Relaxed structures: amorphous SiO2/HfO2 with an oxide layer of 75% Sr and 25% Na

Each slab has the added oxide between SiO2 below and HfO2 above. Learned potentials melted, quenched and relaxed it. DFT then relaxed only its middle, for up to 12 steps.

A slab (Hf24Na2O103Si24Sr6), relaxed in r2SCAN:
159
Lattice="10.5 0 0 0 10.5 0 0 0 29" pbc="T T F"
O 3.287 2.171 5.333
O 3.533 9.895 5.277
O 1.272 0.677 5.366
O 3.229 7.18 5.626
O 9.991 2.781 5.72
O 2.45 4.68 5.843
Si 2.821 0.724 5.88
O 5.011 3.895 6.02
O 9.232 0.253 6.069
Si 0.002 1.269 6.127
O 7.404 2.807 6.176
Si 3.462 3.5 6.239
Si 3.416 8.642 6.307
Si 2.376 6.126 6.537
Si 8.826 3.444 6.647
O 8.62 5.064 6.746
O 0.836 6.633 6.699
Si 6.089 3.212 7.024
O 1.993 8.897 7.103
O 4.726 8.61 7.24
O 7.237 9.408 7.194
O 6.768 6.92 7.44
Si 8.752 9.887 7.368
O 3.221 0.674 7.486
O 9.786 8.64 7.541
Si 0.744 7.982 7.63
O 0.48 1.343 7.686
O 5.498 1.942 7.846
O 3.233 3.182 7.839
Si 7.53 5.58 7.862
Si 6.188 8.374 7.858
O 6.457 4.384 8.075
O 3.021 6.167 8.052
O 9.069 2.975 8.189
Si 3.953 1.817 8.388
O 8.807 0.345 8.688
Si 9.789 1.639 8.746
O 1.129 7.521 9.165
O 7.947 5.853 9.374
O 6 8.691 9.442
Si 2.461 6.611 9.55
O 3.91 1.723 9.968
O 3.819 7.41 10.013
Sr 5.711 5.448 10.241
O 10.31 1.786 10.259
O 2.319 5.226 10.394
Si 4.826 8.545 10.557
Na 9.959 7.624 10.944
O 3.972 9.838 10.978
Si 3.542 0.897 11.306
O 10.355 5.354 11.485
O 0.042 9.768 11.523
Si 0.287 0.823 11.57
O 1.981 0.959 11.63
O 6.451 3.831 11.748
Si 1.39 5.589 11.779
O 1.764 7.144 11.845
O 5.62 7.876 11.795
Sr 9.023 3.644 12.153
O 4.401 1.344 12.566
O 10.138 1.6 12.81
O 5.023 5.713 13
Sr 2.094 9.056 13.037
O 1.861 4.679 13.082
Si 5.955 4.361 13.154
Si 5.283 7.316 13.31
O 7.341 4.848 13.933
Si 4.831 1.667 14.121
O 5.19 3.3 14.102
O 4.227 8.199 14.073
O 6.681 7.386 14.165
O 9.233 6.712 14.48
O 6.098 0.856 14.618
Si 1.385 4.712 14.636
Si 7.741 6.258 14.734
O 10.339 4.077 14.78
Sr 9.617 0.436 14.881
O 0.71 9.173 14.897
O 3.543 1.437 15.088
O 1.344 6.221 15.229
O 2.366 3.924 15.662
Hf 10.49 7.669 15.782
Sr 5.771 9.33 15.828
Na 6.546 3.517 15.892
O 8.657 8.989 16.033
O 0.689 2.102 16.229
O 8.616 2.425 16.153
Si 10.044 3.221 16.15
O 7.381 5.917 16.257
Hf 2.733 2.123 16.774
Sr 2.968 5.734 17.184
O 1.489 7.877 17.436
O 4.303 0.231 17.544
O 4.272 3.44 17.532
O 9.931 4.201 17.489
O 1.834 0.334 17.598
O 4.314 7.724 17.558
O 9.565 7.241 17.719
O 9.59 0.428 17.898
O 7.012 0.14 18.044
O 7.223 3.805 17.966
Hf 8.444 9.15 17.967
Hf 2.922 9.215 18.073
Hf 8.13 1.954 18.22
Hf 8.053 5.726 18.158
O 7.031 7.772 18.358
O 1.506 2.485 18.871
O 1.443 5.687 19.14
Hf 0.589 0.625 19.183
Hf 5.417 3.809 19.185
Hf 5.308 0.572 19.255
Hf 0.384 4.052 19.339
Hf 5.312 7.237 19.271
Hf 0.436 7.459 19.258
O 6.558 5.604 19.448
O 6.632 2.098 19.562
O 4.144 5.596 19.636
O 1.589 9.234 19.609
O 9.501 2.255 19.699
O 9.48 9.01 19.73
O 4.368 9.17 19.716
O 4.151 2.111 19.782
O 9.403 5.622 19.751
O 0.121 0.388 21.39
O 5.37 0.398 21.376
O 0.123 3.89 21.392
O 5.37 3.895 21.376
O 0.123 7.392 21.393
O 5.372 7.397 21.372
O 2.843 0.392 21.571
O 8.095 0.401 21.582
O 2.845 3.895 21.574
O 8.097 3.898 21.581
O 2.842 7.395 21.57
O 8.099 7.4 21.581
Hf 3.962 2.145 21.857
Hf 9.213 2.148 21.877
Hf 3.961 5.647 21.857
Hf 9.214 5.648 21.877
Hf 3.961 9.145 21.855
Hf 9.213 9.151 21.875
Hf 1.381 0.391 22.97
Hf 6.622 0.4 22.964
Hf 1.382 3.892 22.971
Hf 6.623 3.899 22.964
Hf 1.381 7.393 22.971
Hf 6.623 7.4 22.961
O 0.09 2.142 23.345
O 5.332 2.152 23.332
O 0.086 5.641 23.35
O 5.33 5.652 23.331
O 0.086 9.148 23.349
O 5.33 9.149 23.328
O 2.532 2.142 23.389
O 7.773 2.151 23.399
O 2.529 5.646 23.389
O 7.77 5.65 23.394
O 2.53 9.14 23.389
O 7.77 9.151 23.395

A slab (Hf24Na2O103Si24Sr6), relaxed in r2SCAN:
159
Lattice="10.5 0 0 0 10.5 0 0 0 29" pbc="T T F"
O 6.418 1.572 5.363
O 6.151 4.342 5.389
O 4.098 6.416 5.364
O 1.29 6.825 5.408
O 8.534 3.008 5.536
O 9.166 7.465 5.508
O 7.341 9.453 5.67
O 0.769 2.7 5.935
Si 6.956 3.012 5.932
O 6.619 6.899 5.94
O 4.811 10.078 5.928
O 10.021 4.987 5.997
Si 5.498 5.743 5.996
Si 6.309 0.128 6.122
Si 10.364 6.546 6.138
Si 2.75 7.057 6.103
Si 7.791 7.989 6.223
Si 9.867 3.431 6.343
O 2.774 8.665 6.334
O 2.642 0.963 6.393
Si 3.431 10.082 6.757
Si 2.055 2.389 6.891
O 3.116 3.634 6.911
O 5.06 5.32 7.502
O 2.64 6.227 7.497
O 6.863 2.955 7.565
O 6.517 0.387 7.707
O 10.346 6.828 7.749
O 8.091 8.083 7.83
O 9.66 3.035 7.918
Si 3.524 4.917 7.856
O 1.585 2.335 8.449
O 3.594 10.123 8.363
Si 6.589 1.735 8.592
Si 9.029 7.041 8.669
O 8.13 5.674 8.843
O 5.146 2.306 9.189
Si 0.174 2.727 9.176
O 3.584 4.531 9.426
Si 3.083 9.855 9.841
O 7.476 1.486 9.917
O 1.493 10.087 9.903
Si 4.825 3.635 10.042
O 10.208 1.402 10.091
O 9.466 7.642 10.053
O 0.359 3.905 10.19
O 6.108 4.562 10.288
Si 7.337 5.64 10.35
O 3.371 8.371 10.391
O 3.807 0.472 10.756
Si 0.463 0.256 10.941
O 6.743 7.066 10.918
O 7.099 9.697 11.16
Si 7.346 0.788 11.42
O 4.096 3.086 11.409
Sr 1.993 5.021 11.425
O 8.385 5.062 11.45
Si 10.281 7.908 11.405
O 1.242 7.341 11.502
O 10.121 9.534 11.615
Si 4.377 1.514 11.816
Na 9.826 2.907 12.005
Si 3.406 8.083 12.02
Si 6.525 8.367 11.952
O 5.954 1.435 12.072
O 1.215 0.931 12.24
O 4.938 8.669 12.267
O 8.426 1.2 12.505
O 9.416 7.231 12.62
O 3.381 6.665 12.735
Si 9.129 5.612 12.829
O 0.046 4.893 13.027
O 2.556 9.218 12.951
O 3.645 1.164 13.21
Si 2.258 0.274 13.335
O 7.077 8.305 13.438
Na 8.891 9.502 13.64
O 8.054 5.234 13.987
Sr 6.649 3.093 14.293
Sr 1.351 6.781 14.267
O 4.376 3.361 14.755
O 1.942 0.59 14.851
Sr 5.156 8.741 14.875
O 9.745 6.986 15.493
Hf 3.508 1.978 15.637
O 5.129 0.591 15.805
Hf 8.07 6.008 15.893
O 1.526 8.423 15.979
O 6.664 7.356 16.27
O 6.995 4.264 16.357
O 1.787 2.711 16.478
Sr 0.64 0.352 16.973
O 1.415 5.609 17.087
Hf 0.472 7.454 17.222
O 9.307 5.442 17.497
O 4.343 2.3 17.578
O 9.718 2.345 17.578
Hf 0.62 3.851 17.622
O 9.692 9.01 17.62
O 4.432 9.091 17.601
Hf 5.582 0.421 17.813
O 5.096 5.702 17.855
Hf 5.861 3.852 18.014
Hf 5.795 7.572 18.138
O 6.928 1.862 18.184
O 6.936 9.534 18.297
O 1.864 7.941 18.741
O 2.233 0.461 18.803
O 1.881 3.553 19.097
Sr 2.998 5.742 19.095
Hf 8.626 2.292 19.217
O 7.403 7.203 19.221
O 7.356 4.113 19.289
Hf 8.657 9.033 19.261
Hf 3.196 9.207 19.288
Hf 3.234 2.171 19.366
Hf 8.691 5.652 19.392
O 9.39 0.428 19.715
O 4.664 0.46 19.695
O 9.884 3.936 19.745
O 4.615 3.7 19.755
O 9.865 7.35 19.782
O 4.556 7.636 19.791
O 3.384 2.165 21.436
O 8.634 2.165 21.439
O 3.384 5.667 21.436
O 8.634 5.666 21.438
O 3.385 9.165 21.435
O 8.635 9.163 21.437
O 0.662 2.162 21.638
O 5.913 2.164 21.634
O 0.662 5.662 21.636
O 5.913 5.663 21.633
O 0.663 9.163 21.635
O 5.912 9.165 21.632
Hf 4.802 0.415 21.92
Hf 10.052 0.41 21.923
Hf 4.801 3.915 21.919
Hf 10.05 3.912 21.924
Hf 4.8 7.414 21.918
Hf 10.05 7.412 21.923
Hf 2.138 2.162 23.023
Hf 7.387 2.163 23.023
Hf 2.138 5.661 23.023
Hf 7.387 5.663 23.023
Hf 2.139 9.161 23.022
Hf 7.386 9.163 23.022
O 0.993 0.411 23.448
O 3.435 0.414 23.392
O 6.242 0.415 23.445
O 8.683 0.412 23.395
O 3.433 3.914 23.391
O 6.242 3.915 23.447
O 8.683 3.915 23.397
O 0.994 7.412 23.448
O 3.434 7.414 23.394
O 6.242 7.415 23.445
O 8.683 7.414 23.398
O 0.992 3.912 23.451

A slab (Hf24Na2O103Si24Sr6), relaxed in r2SCAN:
159
Lattice="10.5 0 0 0 10.5 0 0 0 29" pbc="T T F"
O 2.559 4.74 5.288
O 4.433 6.752 5.302
O 5.259 4.156 5.358
O 10.474 4.151 5.625
Si 4.066 5.213 5.736
O 2.59 8.597 5.735
O 5.955 1.586 5.843
O 5.133 9.379 5.798
O 7.864 3.404 6.036
O 10.284 9.016 6.013
Si 4.122 8.143 6.141
Si 6.244 3.152 6.222
Si 1.242 4.993 6.24
O 0.971 6.608 6.271
O 7.634 10.082 6.299
Si 1.165 8.214 6.442
Si 6.064 0.06 6.456
Si 9.262 3.897 6.7
Si 8.955 9.348 6.939
O 3.843 5.244 7.335
O 9.126 5.378 7.342
O 8.441 7.936 7.512
O 4.256 7.725 7.739
O 5.896 3.523 7.768
O 1.379 4.453 7.792
O 9.848 2.943 7.915
O 5.434 0.229 7.956
O 1.408 8.662 7.975
O 6.817 6.023 8.116
Si 8.358 6.497 8.192
O 9.446 10.3 8.152
Si 3.867 6.323 8.529
O 7.509 1.668 8.621
Si 6.134 4.733 8.829
Si 0.545 3.571 8.889
Si 6.253 0.81 9.241
Si 8.664 0.674 9.285
O 4.835 5.479 9.545
O 2.695 6.839 9.493
Si 1.651 8.11 9.483
O 1.434 2.607 9.809
O 8.656 6.548 9.79
O 10.438 4.667 9.879
O 7.331 10.2 9.893
O 7.059 4.183 10.013
O 0.386 7.371 10.134
O 5.264 1.568 10.272
O 9.56 1.256 10.402
Si 10.058 6.063 10.497
O 1.979 9.303 10.502
Si 1.644 2.433 11.432
O 3.237 2.833 11.616
Si 7.066 4.395 11.645
Si 4.763 2.242 11.691
Sr 8.001 8.18 11.761
Na 4.526 5.843 11.876
Si 1.297 9.785 11.931
O 1.476 0.925 11.982
O 5.733 3.499 12.085
O 9.932 5.845 12.087
O 6.895 5.901 12.104
O 8.453 3.665 12.157
O 10.273 9.418 12.238
O 0.601 3.375 12.289
Sr 8.93 1.107 12.669
O 4.836 1.12 12.824
Si 9.842 4.335 12.844
O 6.959 9.969 12.804
O 2.249 9.184 13.126
O 3.966 7.024 13.574
Si 5.771 0.055 13.679
Si 3.416 8.421 14.024
O 4.603 9.537 14.222
O 9.628 4.433 14.385
Na 0.508 9.716 14.751
O 9.374 0.613 14.909
O 6.312 0.857 14.974
O 1.567 5.981 15.16
O 2.706 8.378 15.546
Sr 3.866 5.347 15.609
Sr 8.759 6.323 15.728
Sr 3.904 0.855 16.011
O 3.648 3.114 15.995
Si 1.494 7.268 16.025
Hf 7.972 0.248 16.108
O 0.06 8.018 16.081
O 7.301 8.806 16.089
Sr 10.47 3.209 17.294
O 8.175 1.799 17.496
O 8.294 4.618 17.503
O 2.012 1.717 17.689
O 1.943 4.53 17.666
O 5.233 4.497 17.738
O 1.843 7.109 17.653
O 4.995 9.73 17.697
O 9.036 9.945 17.681
O 5.08 7.18 17.759
O 5.244 1.907 17.866
O 1.689 9.6 17.887
Hf 3.429 3.225 18.042
O 8.646 7.3 17.956
Hf 6.76 8.414 18.015
Hf 6.843 3.303 18.2
Hf 3.428 8.533 18.28
Hf 10.412 8.557 18.252
Hf 1.672 0.63 19.349
Hf 8.761 0.697 19.343
O 10.377 4.741 19.299
Hf 1.669 5.68 19.313
Hf 8.666 5.766 19.322
O 6.967 9.962 19.305
Hf 5.186 0.583 19.373
Hf 5.163 5.811 19.368
O 10.401 1.926 19.637
O 3.471 4.675 19.644
O 6.926 4.655 19.7
O 3.452 9.937 19.693
O 10.413 9.922 19.726
O 3.451 1.954 19.811
O 6.99 1.977 19.82
O 0.045 7.208 19.762
O 3.414 7.213 19.789
O 6.832 7.207 19.757
O 1.69 0.814 21.462
O 5.188 0.815 21.462
O 8.691 0.815 21.463
O 1.688 6.065 21.461
O 5.19 6.066 21.461
O 8.691 6.065 21.46
O 1.69 3.34 21.654
O 5.19 3.341 21.657
O 8.687 3.341 21.654
O 1.689 8.592 21.653
O 5.189 8.592 21.656
O 8.689 8.591 21.654
Hf 3.439 2.225 21.945
Hf 6.938 2.226 21.946
Hf 10.438 2.226 21.944
Hf 3.439 7.477 21.943
Hf 6.939 7.477 21.944
Hf 10.438 7.476 21.943
Hf 1.69 4.811 23.044
Hf 5.19 4.812 23.044
Hf 8.689 4.812 23.044
Hf 1.689 10.061 23.045
Hf 5.19 10.062 23.046
Hf 8.69 10.062 23.046
O 3.439 0.856 23.421
O 6.939 0.854 23.419
O 10.44 0.856 23.42
O 3.438 6.106 23.417
O 6.941 6.105 23.417
O 10.438 6.106 23.417
O 3.439 3.665 23.47
O 6.939 3.664 23.473
O 10.438 3.665 23.467
O 3.438 8.914 23.469
O 6.94 8.913 23.471
O 10.44 8.914 23.469

A slab (Hf24Na2O103Si24Sr6), relaxed in r2SCAN:
159
Lattice="10.5 0 0 0 10.5 0 0 0 29" pbc="T T F"
O 8.712 0.802 5.34
O 3.571 0.845 5.508
O 0.924 1.578 5.455
O 3.072 6.178 5.496
O 9.361 3.34 5.582
O 2.744 3.464 5.596
O 6.132 10.405 5.739
O 8.337 8.736 5.782
Si 9.87 1.815 5.92
O 0.664 5.128 5.904
Si 2.43 1.911 6.024
O 8.807 6.131 5.992
O 4.128 8.732 5.966
Si 2.249 4.91 6.145
Si 7.721 10.218 6.084
Si 9.651 4.77 6.326
Si 4.583 10.281 6.265
Si 3.612 7.319 6.553
Si 8.448 7.494 6.822
O 4.711 6.505 7.431
O 9.931 1.533 7.524
O 7.008 7.413 7.516
O 2.352 7.602 7.562
O 2.51 1.845 7.652
O 7.852 10.403 7.697
O 2.392 4.998 7.769
O 4.439 0.126 7.868
O 9.295 4.494 7.899
O 9.434 7.773 8.1
O 7.606 2.42 8.193
O 6.715 4.896 8.28
Si 6.062 6.389 8.291
Si 8.604 1.15 8.377
Si 2.115 6.365 8.601
Si 3.667 1.329 8.67
Si 7.96 3.932 8.651
O 4.771 2.489 9.046
O 0.691 6.49 9.37
Si 9.867 7.388 9.575
O 5.931 7.041 9.77
O 8.87 0.581 9.875
O 3.143 6.474 9.868
Na 5.125 9.273 9.949
O 2.985 0.714 10.014
O 8.545 6.63 10.111
O 3.017 3.753 10.247
O 8.22 3.906 10.226
O 10.063 8.74 10.45
Si 4.52 3.185 10.512
O 0.247 3.744 10.524
Si 7.233 7.281 10.764
O 7.452 8.907 10.794
Si 8.89 9.808 10.936
O 5.561 4.284 11.006
Si 1.679 3.801 11.171
Si 9.325 3.956 11.474
Si 2.94 6.457 11.483
Si 2.947 1.199 11.601
O 4.395 2.001 11.681
O 1.847 2.361 11.971
O 1.94 5.226 11.973
O 2.384 7.884 11.998
O 6.818 6.5 12.102
O 4.73 9.338 12.123
O 9.51 5.351 12.205
Si 5.701 5.306 12.297
O 4.315 6.191 12.261
O 8.991 10.243 12.438
O 9.11 2.728 12.452
O 2.467 10.49 12.541
Si 3.316 9.05 12.81
Sr 6.48 0.146 13.418
Sr 0.059 1.3 13.515
O 5.832 4.685 13.728
Sr 0.387 6.316 13.771
O 3.314 8.613 14.329
Sr 5.295 7.074 14.863
O 6.981 8.967 14.917
O 1.748 2.175 14.978
O 5.294 1.238 15.228
Sr 3.953 3.748 15.251
Na 7.913 4.688 15.28
O 10.091 5.028 15.458
O 2.205 5.85 15.523
Sr 2.341 8.343 16.522
O 5.478 5.244 16.563
Si 4.997 1.143 16.794
Hf 1.493 1.759 16.822
Hf 0.925 5.03 16.796
Hf 7.203 9.013 16.845
O 0.629 10.409 16.822
O 5.339 8.125 16.986
O 8.324 7.416 17.071
O 3.478 0.5 17.154
O 2.494 3.545 17.256
O 4.931 2.671 17.369
O 10.487 3.002 17.509
O 8 4.117 17.454
O 6.037 0.236 17.692
O 0.535 6.777 17.785
O 8.618 10.312 17.823
Hf 6.115 4.215 18.06
O 3.251 6.937 18.348
Hf 5.21 7.288 18.741
Hf 0.059 10.266 18.74
Hf 9.034 3.331 18.899
O 1.631 1.248 18.992
O 6.745 5.973 19.035
Hf 8.5 7.002 18.984
O 1.745 9.078 19.029
O 7.16 2.338 19.091
O 7.001 8.598 19.091
Hf 3.084 3.458 19.19
Hf 3.259 10.48 19.209
Hf 7.445 0.391 19.308
O 1.711 4.896 19.445
Hf 1.645 6.873 19.432
O 4.535 4.769 19.492
O 9.454 5.207 19.639
O 9.478 1.358 19.667
O 4.194 1.687 19.743
O 9.753 8.565 19.692
O 4.416 8.871 19.735
O 3.04 3.397 21.309
O 8.294 3.416 21.308
O 3.045 6.887 21.314
O 8.297 6.915 21.307
O 3.039 10.41 21.318
O 8.292 10.404 21.316
O 0.317 3.409 21.51
O 5.569 3.406 21.496
O 0.324 6.909 21.507
O 5.57 6.903 21.498
O 0.318 10.406 21.523
O 5.564 10.408 21.512
Hf 4.448 1.658 21.798
Hf 9.705 1.659 21.801
Hf 4.449 5.153 21.792
Hf 9.704 5.161 21.794
Hf 4.456 8.652 21.796
Hf 9.705 8.656 21.805
Hf 1.789 3.405 22.897
Hf 7.033 3.411 22.889
Hf 1.788 6.901 22.899
Hf 7.038 6.906 22.889
Hf 1.789 10.404 22.906
Hf 7.036 10.408 22.896
O 0.638 1.659 23.331
O 3.079 1.657 23.274
O 5.886 1.664 23.321
O 8.325 1.665 23.262
O 3.078 5.144 23.268
O 0.635 5.159 23.326
O 5.884 5.157 23.318
O 8.325 5.165 23.259
O 3.08 8.648 23.262
O 0.64 8.651 23.336
O 5.889 8.654 23.32
O 8.328 8.657 23.272

A slab (Hf24Na2O103Si24Sr6), relaxed in r2SCAN:
159
Lattice="10.5 0 0 0 10.5 0 0 0 29" pbc="T T F"
O 4.519 5.859 5.225
O 4.384 8.617 5.326
O 6.736 7.377 5.364
O 4.951 3.143 5.559
O 8.844 5.83 5.702
Si 5.155 7.275 5.747
O 5.227 0.574 5.761
O 8.979 3.137 5.901
O 2.621 10.382 6.013
O 0.638 4.596 6.158
Si 4.517 4.554 6.215
Si 4.161 9.939 6.233
Si 8.043 7.101 6.298
O 8.569 0.456 6.407
Si 9.541 4.578 6.417
O 9.036 8.365 6.36
O 1.422 2.11 6.468
Si 5.426 1.963 6.576
Si 8.461 1.982 6.923
O 3.075 4.313 6.909
Si 1.598 0.597 7.049
Si 1.624 3.633 7.023
O 6.899 2.22 7.142
Si 9.264 9.726 7.197
O 0.322 10.137 7.242
O 5.689 4.797 7.322
O 5.017 7.252 7.374
O 7.51 6.721 7.796
O 4.508 1.939 7.93
O 4.37 9.854 7.872
O 9.303 4.631 8.051
Si 6.006 6.187 8.095
O 9.339 2.092 8.304
O 2.257 0.732 8.527
O 1.1 3.578 8.576
Si 3.866 0.668 8.713
O 8.564 9.489 8.664
Si 10.008 3.449 8.936
O 5.745 6.109 9.679
O 9.776 7.561 9.858
O 3.797 4.342 10.03
Si 9.146 9.063 10.116
O 1.652 6.225 10.175
O 4.325 0.717 10.266
Na 6.062 2.287 10.498
O 9.816 3.431 10.494
O 10.442 9.951 10.548
Si 5.077 5.135 10.812
Si 2.669 5.162 10.883
Si 0.339 6.917 10.875
O 7.929 8.97 11.207
O 2.628 9.639 11.421
O 6.138 4.312 11.615
Si 0.033 4.195 11.713
O 1.664 4.176 11.712
O 10.022 5.736 11.658
O 3.878 5.959 11.738
Si 3.996 0.005 11.767
Si 1.003 9.621 11.791
O 7.101 0.951 11.878
O 0.766 7.986 11.986
O 5.314 9.46 12.019
Si 6.958 9.929 12.216
O 3.771 0.904 13.046
O 9.893 3.471 12.96
O 0.597 10.466 13.034
Na 7.531 2.637 13.172
Sr 8.07 6.685 13.613
Sr 4.299 7.676 13.739
O 7.393 9.406 13.719
Sr 1.753 1.151 14.532
Si 9.956 4.059 14.506
O 10.372 5.659 14.454
O 1.773 7.569 14.708
O 8.377 4.065 14.843
O 9.495 8.022 15.05
O 6.256 6.751 15.06
O 0.561 3.173 15.208
Si 0.304 7.081 15.229
O 7.643 1.331 15.485
Hf 8.439 9.935 15.481
O 4.032 8.916 15.751
O 10.284 0.059 15.987
O 4.04 6.055 16.154
Sr 5.258 0.425 16.301
Si 5.672 6.053 16.402
Hf 2.773 7.629 16.55
Hf 7.682 3.144 16.596
O 6.276 4.557 16.606
O 0.68 6.727 16.773
O 7.223 9.387 16.971
Sr 1.427 4.311 17.075
O 2.161 1.618 17.514
O 9.274 3.827 17.54
Hf 0.72 0.164 17.739
O 2.121 9.18 17.662
O 6.498 2.14 17.88
O 6.04 6.832 17.888
O 2.933 6.911 18.515
O 9.918 1.556 18.631
O 5.054 10.411 18.715
Hf 6.336 8.826 18.783
O 9.956 9.475 18.849
O 2.829 3.874 18.86
Sr 9.795 7.052 19.05
O 0.567 5.051 19.397
Hf 2.625 1.999 19.525
Hf 9.643 3.617 19.5
Hf 2.744 8.815 19.599
O 1.804 0.104 19.702
Hf 6.184 1.415 19.662
O 8.056 4.904 19.755
O 7.434 10.265 19.764
Hf 2.663 5.537 19.909
Hf 6.39 5.911 19.86
O 7.517 7.677 20.028
Hf 9.293 0.369 20.053
O 4.614 5.219 20.181
O 4.645 8.192 20.175
O 4.498 2.264 20.29
O 8.085 2.255 20.312
O 1.267 7.756 20.323
O 0.909 2.644 20.366
O 2.759 1.214 21.922
O 6.251 1.212 21.923
O 9.745 1.212 21.924
O 2.755 6.471 21.897
O 6.248 6.466 21.901
O 9.747 6.467 21.898
O 2.755 3.741 22.107
O 6.251 3.739 22.117
O 9.751 3.738 22.112
O 2.757 8.998 22.095
O 6.26 8.995 22.098
O 9.755 8.996 22.096
Hf 1.004 2.626 22.404
Hf 4.502 2.623 22.409
Hf 8 2.625 22.41
Hf 1.006 7.881 22.375
Hf 4.507 7.878 22.377
Hf 8.005 7.877 22.379
Hf 2.754 5.219 23.486
Hf 6.251 5.219 23.493
Hf 9.752 5.219 23.488
Hf 2.758 10.457 23.499
Hf 6.258 10.457 23.502
Hf 9.756 10.456 23.501
O 1.002 6.511 23.847
O 1.005 1.252 23.874
O 4.504 1.251 23.883
O 8 1.253 23.884
O 1.005 4.071 23.922
O 4.499 4.069 23.929
O 8.003 4.071 23.927
O 4.5 6.511 23.854
O 8 6.511 23.856
O 1.007 9.308 23.913
O 4.509 9.307 23.913
O 8.009 9.308 23.918

A slab (Hf24Na2O103Si24Sr6), relaxed in r2SCAN:
159
Lattice="10.5 0 0 0 10.5 0 0 0 29" pbc="T T F"
O 7.79 6.24 5.312
O 10.41 6.859 5.302
O 4.939 6.402 5.364
O 6.233 4.165 5.537
O 9.533 4.225 5.643
O 2.525 7.428 5.687
O 0.733 9.463 5.673
O 2.498 0.951 5.852
O 7.831 2.153 5.934
Si 6.339 5.727 5.867
Si 9.263 5.832 5.895
O 10.414 1.648 5.959
Si 0.988 7.881 6.023
O 5.089 1.95 6.096
Si 1.001 0.464 6.3
Si 6.422 2.822 6.405
Si 9.294 2.764 6.368
Si 3.802 6.824 6.479
Si 3.625 1.691 6.764
O 2.949 3.075 7.25
O 4.55 7.909 7.444
O 3.467 5.588 7.512
O 6.349 5.993 7.474
O 9.305 6.053 7.519
O 0.857 7.606 7.625
O 0.977 0.293 7.906
O 1.061 4.887 7.862
O 7.126 8.416 7.949
O 3.947 0.714 7.997
O 9.174 3.035 7.992
O 6.599 3.22 7.992
Si 2.572 4.368 8.125
Si 5.906 7.375 8.179
Si 0.24 6.236 8.255
O 9.079 9.995 8.637
O 6.504 0.295 8.742
Si 7.905 3.385 8.969
Si 7.565 9.588 8.968
Si 4.961 0.551 9.213
Si 0.03 10.451 9.211
O 3.093 3.991 9.634
O 7.807 4.884 9.652
O 5.745 6.799 9.665
O 0.419 6.536 9.834
O 4.534 9.689 9.929
O 4.832 1.909 10.149
O 0.583 9.221 10.091
O 7.985 2.352 10.191
O 10.377 1.164 10.28
Si 6.551 5.6 10.407
O 7.387 8.963 10.483
Si 4.262 3.395 10.62
Si 1.058 7.798 10.747
O 5.505 4.427 10.757
O 2.683 7.925 10.777
Si 9.224 1.977 11.257
Si 3.841 8.988 11.262
O 7.204 6.491 11.642
Si 6.687 8.098 11.733
O 9.948 3.265 11.824
O 5.078 8.067 11.797
Na 1.908 1.293 11.895
O 3.658 3.165 12.089
O 0.404 7.539 12.165
O 3.532 10.183 12.241
O 8.527 0.979 12.303
Sr 6.046 0.641 12.581
Sr 9.559 5.477 12.582
O 7.165 8.89 13.02
Sr 9.592 9.365 13.052
O 0.897 0.243 13.693
Si 4.087 3.204 13.727
O 5.356 2.296 14.01
O 4.455 4.747 14.107
O 2.671 2.738 14.39
O 9.076 7.383 14.487
O 8.96 4.76 14.908
Hf 1.578 1.242 15.089
O 4.742 7.214 15.067
Si 4.557 5.675 15.435
Sr 6.793 8.352 15.374
Si 9.143 6.217 15.595
Sr 8.155 2.566 15.747
Sr 2.39 7.962 15.814
O 2.974 0.141 15.937
O 7.058 0.323 16.001
O 3.116 5.626 16.22
O 0.09 6.317 16.404
O 0.071 1.251 16.456
O 5.58 5.059 16.621
O 7.957 6.559 16.709
Hf 3.743 1.096 17.542
O 4.073 2.981 17.547
O 5.902 8.762 17.694
O 1.408 9.136 17.804
Hf 7.005 0.051 17.902
O 1.582 3.974 17.934
O 8.892 4.467 17.987
O 8.925 9.647 18.04
Hf 3.586 4.918 18.061
Hf 0.193 0.229 18.178
Hf 0.272 5.483 18.195
Hf 6.964 5.535 18.157
O 7.784 1.905 18.298
O 5.232 0.657 18.639
O 2.16 6.438 18.6
O 2.171 1.136 18.733
O 5.009 6.208 18.862
O 7.353 7.008 19.416
O 10.295 7.03 19.389
O 10.329 1.765 19.454
Hf 8.757 3.125 19.515
Hf 5.431 8.117 19.477
Hf 1.7 8.155 19.515
Na 5.421 2.664 19.58
Hf 1.636 2.894 19.617
Hf 8.81 8.366 19.625
O 7.067 4.234 19.885
O 3.558 8.898 19.882
O 3.329 4.047 19.984
O 0.051 4.256 20.04
O 7.043 9.491 20.037
O 0.099 9.515 20.065
O 1.772 2.989 21.689
O 5.27 2.988 21.689
O 8.771 2.988 21.69
O 1.769 8.238 21.69
O 5.271 8.239 21.692
O 8.771 8.239 21.692
O 1.772 0.264 21.885
O 5.274 0.263 21.884
O 8.771 0.263 21.889
O 1.774 5.514 21.882
O 5.271 5.513 21.885
O 8.772 5.512 21.889
Hf 0.023 4.4 22.173
Hf 3.522 4.399 22.174
Hf 7.02 4.4 22.174
Hf 0.022 9.649 22.177
Hf 7.021 9.649 22.178
Hf 3.522 9.651 22.174
Hf 1.773 1.736 23.272
Hf 5.272 1.734 23.272
Hf 8.772 1.735 23.274
Hf 1.773 6.984 23.272
Hf 5.271 6.984 23.274
Hf 8.773 6.984 23.275
O 0.022 3.026 23.643
O 3.522 3.028 23.645
O 7.018 3.026 23.644
O 0.022 8.274 23.647
O 3.518 8.278 23.644
O 7.021 8.277 23.65
O 0.022 0.587 23.699
O 3.523 0.588 23.699
O 7.021 0.587 23.703
O 0.025 5.834 23.698
O 3.522 5.837 23.701
O 7.02 5.838 23.698
